Relaxed crystal structures

Gd2HfO5 (Cmcm), relaxed in HSE06:
{"group": "Cmcm", "cell": {"a": 4.118, "b": 11.389, "c": 10.932}, "sites": [["Gd", "8f", 0, 0.1393, 0.0673], ["Hf", "4c", 0, 0.8254, 0.25], ["O", "4c", 0, 0.2702, 0.25], ["O", "8f", 0, 0.049, 0.6193], ["O", "8f", 0, 0.288, 0.5903]]}

Cr2TiO5 (Cmcm), relaxed in HSE06:
{"group": "Cmcm", "cell": {"a": 3.82, "b": 9.498, "c": 9.628}, "sites": [["Cr", "8f", 0, 0.1443, 0.058], ["Ti", "4c", 0, 0.8107, 0.25], ["O", "4c", 0, 0.2448, 0.25], ["O", "8f", 0, 0.05, 0.6199], ["O", "8f", 0, 0.3142, 0.5696]]}

Cr2GeO5 (Cmcm), relaxed in HSE06:
{"group": "Cmcm", "cell": {"a": 3.82, "b": 9.44, "c": 9.462}, "sites": [["Cr", "8f", 0, 0.1443, 0.0627], ["Ge", "4c", 0, 0.8133, 0.25], ["O", "4c", 0, 0.2536, 0.25], ["O", "8f", 0, 0.0521, 0.6166], ["O", "8f", 0, 0.3116, 0.5819]]}

FeTi2O5 (Cmcm), relaxed in HSE06:
{"group": "Cmcm", "cell": {"a": 3.719, "b": 9.768, "c": 10.096}, "sites": [["Fe", "4c", 0, 0.1928, 0.25], ["Ti", "8f", 0, 0.1334, 0.5666], ["O", "4c", 0, 0.7946, 0.25], ["O", "8f", 0, 0.0452, 0.1114], ["O", "8f", 0, 0.3142, 0.058]]}

InV2O5 (Cmcm), relaxed in HSE06:
{"group": "Cmcm", "cell": {"a": 3.628, "b": 9.994, "c": 10.601}, "sites": [["In", "4c", 0, 0.1855, 0.25], ["V", "8f", 0, 0.1319, 0.5572], ["O", "4c", 0, 0.7851, 0.25], ["O", "8f", 0, 0.0451, 0.1064], ["O", "8f", 0, 0.317, 0.0586]]}
